Relaxed surfaces of Ba2GaLaTe3Se2 (Ima2)

Miller indices refer to the conventional cell with roughly a = 14.8 Å, b = 8.9 Å, c = 8.9 Å. A slab's termination, or an adsorbate's site, needn't be the most stable one. Unless it was free, the lattice is the bulk crystal's, which may come from another functional.

A (110) slab (8 Ba, 4 Ga, 4 La, 8 Se and 12 Te atoms), relaxed in r2SCAN with the first 14 atoms held:
36
Lattice="8.9725 0 0 -4.4863 8.6574 0 0 0 30.5322" pbc="T T F"
Se 5.696 4.179 12.396
La 7.534 1.631 12.611
Se 1.21 3.392 13.699
Te 4.531 0.926 13.778
Te 3.073 7.053 13.857
Ba 1.39 0.207 14.969
Te -1.413 6.022 15.563
Ga 0.203 4.028 15.809
Ba 4.521 4.028 15.809
Te 7.559 2.034 16.055
Ba 1.39 7.849 16.65
Te 3.073 1.003 17.762
Te 4.531 7.129 17.84
Se 1.21 4.664 17.919
Te 3.055 2.153 7.966
Te -1.258 6.538 8.043
Ga 4.233 0.064 8.641
Ba -4.172 8.598 8.782
Ba 5.996 3.8 9.028
Te 3.156 5.618 9.861
Se 6.035 0.598 10.052
Te 0.06 3.076 10.182
La 3.042 2.555 11.47
Se -3.006 8.342 11.682
Ga 4.589 6.304 11.904
Ba -0.027 6.299 12.125
Se 6.175 3.611 19.244
La -1.599 6.522 19.391
Ba 0.136 1.892 19.567
Ga 4.644 1.789 19.728
Se 1.171 8.25 20.014
La 2.919 5.796 20.243
Se 5.309 6.922 21.54
Te 3.101 2.667 21.599
Te 0.113 4.913 21.665
Ba 6.067 4.099 22.521

A (010) slab (12 Ba, 6 Ga, 6 La, 12 Se and 18 Te atoms), relaxed in r2SCAN:
54
Lattice="8.9725 0 0 0 14.8203 0 0 0 27.75" pbc="T T F"
Se 1.149 1.687 8.004
Se 1.149 5.723 8.004
Te 7.404 9.081 8.057
Ba 1.303 11.115 8.072
Te 7.404 13.149 8.057
La 7.792 3.705 8.466
Te 4.774 3.705 8.902
Ga 0.022 7.43 9.203
Ga 0.022 14.801 9.203
Te 4.405 11.115 9.353
Ba 4.552 7.449 9.702
Ba 4.552 14.782 9.702
Ba 1.668 3.705 10.583
Se 1.231 9.057 10.66
Se 1.231 13.174 10.66
La 7.489 11.115 10.786
Te 7.661 1.505 10.89
Te 7.661 5.905 10.89
La 2.938 11.115 12.236
Se 5.665 9.082 12.376
Se 5.665 13.149 12.376
Te 3.098 1.564 12.643
Ba 5.874 3.705 12.642
Te 3.098 5.846 12.643
Te 0.034 11.115 13.656
Ba 0.091 0 13.875
Ga 4.731 0 13.875
Ba 0.091 7.41 13.875
Ga 4.731 7.41 13.875
Te 0.034 3.705 14.094
Te 3.098 8.974 15.107
Ba 5.874 11.115 15.108
Te 3.098 13.256 15.107
Se 5.665 1.672 15.374
Se 5.665 5.738 15.374
La 2.938 3.705 15.514
Te 7.661 8.916 16.86
Te 7.661 13.315 16.86
La 7.489 3.705 16.964
Se 1.231 1.647 17.09
Se 1.231 5.763 17.09
Ba 1.668 11.115 17.167
Ba 4.552 0.039 18.048
Ba 4.552 7.371 18.048
Te 4.405 3.705 18.397
Ga 0.022 0.019 18.547
Ga 0.022 7.391 18.547
Te 4.774 11.115 18.848
La 7.792 11.115 19.284
Te 7.404 1.671 19.693
Ba 1.303 3.705 19.678
Te 7.404 5.739 19.693
Se 1.149 9.097 19.746
Se 1.149 13.133 19.746

A (110) slab (8 Ba, 4 Ga, 4 La, 8 Se and 12 Te atoms), relaxed in r2SCAN with the first 16 atoms held:
36
Lattice="8.9725 0 0 -4.4863 8.6574 0 0 0 31.2847" pbc="T T F"
Se 5.696 0.636 12.12
La 3.047 2.397 13.209
Se -3.276 8.506 13.423
Ba 0.035 6.343 13.842
Ga 4.689 6.343 13.842
Se 5.696 4.179 14.261
La 7.534 1.631 14.475
Te 4.531 0.926 15.643
Se 1.21 3.392 15.563
Te 3.073 7.053 15.721
Ba 1.39 0.207 16.833
Te -1.413 6.022 17.428
Ga 0.203 4.028 17.674
Ba 4.521 4.028 17.674
Te 7.559 2.034 17.919
Ba 1.39 7.849 18.514
Se 2.04 8.089 8.391
Ba 1.336 5.06 9.159
Te 3.148 2.043 9.614
Ga 4.803 0.008 9.899
Te -1.437 6.664 10.18
Ba -4.409 8.638 10.413
Ba 5.942 3.734 10.884
Te 3.189 5.602 11.835
Te 0.073 3.122 11.887
Te 3.099 0.877 19.706
Se 1.199 4.669 19.71
Te 4.516 7.142 19.786
La -1.533 6.167 20.744
Se 5.521 3.882 20.899
Ba -0.026 1.933 21.446
Se 1.822 8.599 21.747
Ga 4.664 1.7 21.753
La 2.868 5.411 22.05
Te -0.069 5.078 23.202
Te 2.932 2.529 23.453

A (211) slab (12 Ba, 6 Ga, 6 La, 12 Se and 18 Te atoms), relaxed in r2SCAN with the first 24 atoms held:
54
Lattice="9.7508 0 0 0.0176 12.6755 0 0 0 30.2617" pbc="T T F"
Te 4.485 3.293 12.22
Te 6.994 12.552 12.572
Ga 1.971 3.029 12.729
Te 6.861 6.405 12.716
Ga 1.979 9.367 12.729
Se 9.346 9.701 13.001
La 6.238 9.465 13.45
Se 3.437 7.609 13.538
Te 3.354 11.386 13.556
Te 7.715 3.288 14.983
Ba 9.743 6.313 15.047
Ba 9.752 12.651 15.047
Ba 4.817 1.297 15.098
Se 2.072 3.36 15.127
La 4.854 5.246 15.062
Se 6.583 7.604 16.228
Te 6.584 11.382 16.319
Ba 3.672 9.412 16.45
Te 0.374 9.623 17.036
Te 2.865 6.207 17.388
Te 2.733 0.059 17.533
Ga 7.602 3.021 17.545
Ga 7.611 9.359 17.545
Se 5.218 3.355 17.817
Te 1.102 0.032 8.02
Se 3.935 4.079 8.105
Te 8.152 4.567 8.243
Ga 6.048 3.091 8.271
La 1.295 2.881 8.935
Se 6.614 0.977 8.964
Te 1.911 9.319 10.063
Ba 8.723 7.475 10.193
Ba 4.093 12.119 10.23
Se 6.412 9.608 10.27
La 8.887 11.543 10.355
Ba 4.17 6.539 10.514
Se 0.927 1.231 11.506
Te 0.985 5.093 11.456
Ba 7.78 3.034 11.559
Se 9.148 1.305 18.29
La 2.108 3.1 18.359
Te 8.861 5.021 18.566
Ba 5.53 6.491 19.606
Ba 0.746 7.599 19.832
La 0.85 11.618 19.774
Se 7.574 9.181 19.892
Ba 5.767 12.068 19.876
Te 3.386 9.585 20.178
Se 3.075 1.273 20.834
Te 2.098 4.902 21.308
Ba 9.065 2.771 21.442
Ga 3.946 3.228 21.738
Te 8.584 12.274 22.006
Te 6.124 4.232 22.365

A (121) slab (12 Ba, 6 Ga, 6 La, 12 Se and 18 Te atoms), relaxed in r2SCAN with the first 23 atoms held:
54
Lattice="9.7508 0 0 -2.6162 15.7875 0 0 0 28.7569" pbc="T T F"
Se 0.569 12.646 12.043
Te 4.696 7.12 12.416
Se 3.568 3.121 12.504
Te 7.676 3.224 12.627
Te 4.287 11.021 12.854
Se 3.715 15.11 13.123
Te 7.927 9.651 13.525
Te 1.156 5.754 13.737
Ba 7.159 13.207 13.701
Ga 3.67 5.182 13.773
Ba 7.608 6.206 14.166
Ba 0.823 2.316 14.403
Te 0.291 15.376 14.555
La 2.298 12.763 14.671
La 5.042 8.973 15.326
Se 1.935 9.479 15.291
Ba 5.656 1.83 15.634
Ga -0.45 9.594 15.707
Se 4.697 5.681 15.91
Te 8.824 0.155 16.283
Se 5.08 11.943 16.371
Te -0.563 12.046 16.494
Te 8.415 4.056 16.721
Ba -2.316 15.756 8.507
Te 0.733 14.235 8.557
Te 2.61 2.532 8.893
Se 0.226 9.961 9.252
Te 6.567 0.712 9.432
Ga -0.304 12.184 9.779
Te 6.798 12.595 9.784
Te 8.554 6.096 10.026
Ba 5.564 4.118 10.123
Ba 7.067 9.176 10.295
Ba 3.467 13.036 10.321
La 0.74 3.868 11.007
La 3.555 0.081 11.526
Se 0.426 0.631 11.589
Ga 7.708 0.762 11.753
Ba 1.472 9.026 12.099
Se 8.287 7.826 16.934
Te 2.583 2.736 17.116
Ba 1.64 6.2 17.321
Te 2.624 14.446 17.58
Ga 5.184 13.997 17.739
Ba -0.629 15.181 18.117
Ba 2.479 11.07 18.235
Te 4.451 8.436 18.406
La 6.024 5.58 18.484
La 8.764 1.751 19.056
Se 5.873 2.649 19.247
Ga 3.298 2.955 19.655
Se 6.26 14.573 19.745
Te 3.377 5.417 20.302
Se 1.632 1.502 20.592

A (100) slab (8 Ba, 4 Ga, 4 La, 8 Se and 12 Te atoms), relaxed in r2SCAN with the first 14 atoms held:
36
Lattice="8.9534 0 0 0 8.9725 0 0 0 30.5643" pbc="T T F"
Te 8.819 0.045 13.185
Ba 3.22 1.39 13.185
La 7.455 3.047 13.185
Te 4.611 4.531 13.185
Ba 1.256 5.877 13.185
La 5.975 7.534 13.185
Se 5.954 1.21 15.254
Te 1.241 3.073 15.31
Se 7.476 5.696 15.254
Te 3.235 7.559 15.31
Ba 0 0.035 16.89
Ga 4.477 0.203 16.89
Ba 4.477 4.521 16.89
Ga 0 4.689 16.89
Te 7.261 3.067 7.668
Te 6.169 7.553 7.668
Ga 8.48 4.131 9.506
Ga 4.951 8.617 9.506
Ba 8.652 0.186 9.668
Ba 4.778 4.672 9.668
Te 1.583 3.131 10.569
Te 2.894 7.617 10.569
Se 5.839 1.145 11.126
Se 7.591 5.631 11.126
Se 3.173 1.724 18.132
Se 1.304 6.21 18.132
Te 7.921 3.001 18.502
Te 5.509 7.487 18.502
Ba 5.825 1.282 20.566
Te 4.512 4.39 20.643
Ba 7.605 5.768 20.566
Te 8.918 8.876 20.643
La 1.895 2.43 20.879
La 2.582 6.916 20.879
Se 3.439 0.346 22.242
Se 1.038 4.832 22.242

A (001) slab (12 Ba, 6 Ga, 6 La, 12 Se and 18 Te atoms), relaxed in r2SCAN with the first 18 atoms held:
54
Lattice="8.9534 0 0 0 14.8203 0 0 0 27.6016" pbc="T T F"
Te 1.241 1.58 12.412
La 7.455 3.705 12.386
Te 1.241 5.831 12.412
Te 7.712 8.99 12.412
La 1.498 11.115 12.386
Te 7.712 13.241 12.412
Ba 4.477 0 13.86
Te 4.611 3.705 13.87
Ba 4.477 7.41 13.86
Te 4.342 11.115 13.87
Ga 0 0 14.028
Ga 0 7.41 14.028
Se 7.476 1.636 15.035
Se 7.476 5.775 15.035
Se 1.477 9.046 15.035
Se 1.477 13.185 15.035
Ba 1.256 3.705 15.215
Ba 7.697 11.115 15.215
Te 3.102 1.68 7.884
Te 3.102 5.73 7.884
Te 5.852 9.09 7.884
Te 5.852 13.14 7.884
La 5.708 3.705 8.44
La 3.245 11.115 8.44
Te 8.678 3.705 9.115
Te 0.275 11.115 9.115
Ga 4.477 0 9.243
Ga 4.477 7.41 9.243
Ba 0 0 9.513
Ba 0 7.41 9.513
Se 5.835 1.6 10.632
Se 5.835 5.81 10.632
Se 3.119 9.01 10.632
Se 3.119 13.221 10.632
Ba 3.055 3.705 10.768
Ba 5.898 11.115 10.768
Te 3.185 1.57 16.83
Te 3.185 5.84 16.83
Te 5.769 8.981 16.83
Te 5.769 13.25 16.83
La 6.047 3.705 17.009
La 2.906 11.115 17.009
Ba 0 0 17.923
Ba 0 7.41 17.923
Ga 4.477 0 18.475
Te 8.939 3.705 18.496
Ga 4.477 7.41 18.475
Te 0.014 11.115 18.496
Se 5.907 1.644 19.424
Se 5.907 5.766 19.424
Se 3.046 9.054 19.424
Se 3.046 13.176 19.424
Ba 3.203 3.705 19.569
Ba 5.75 11.115 19.569
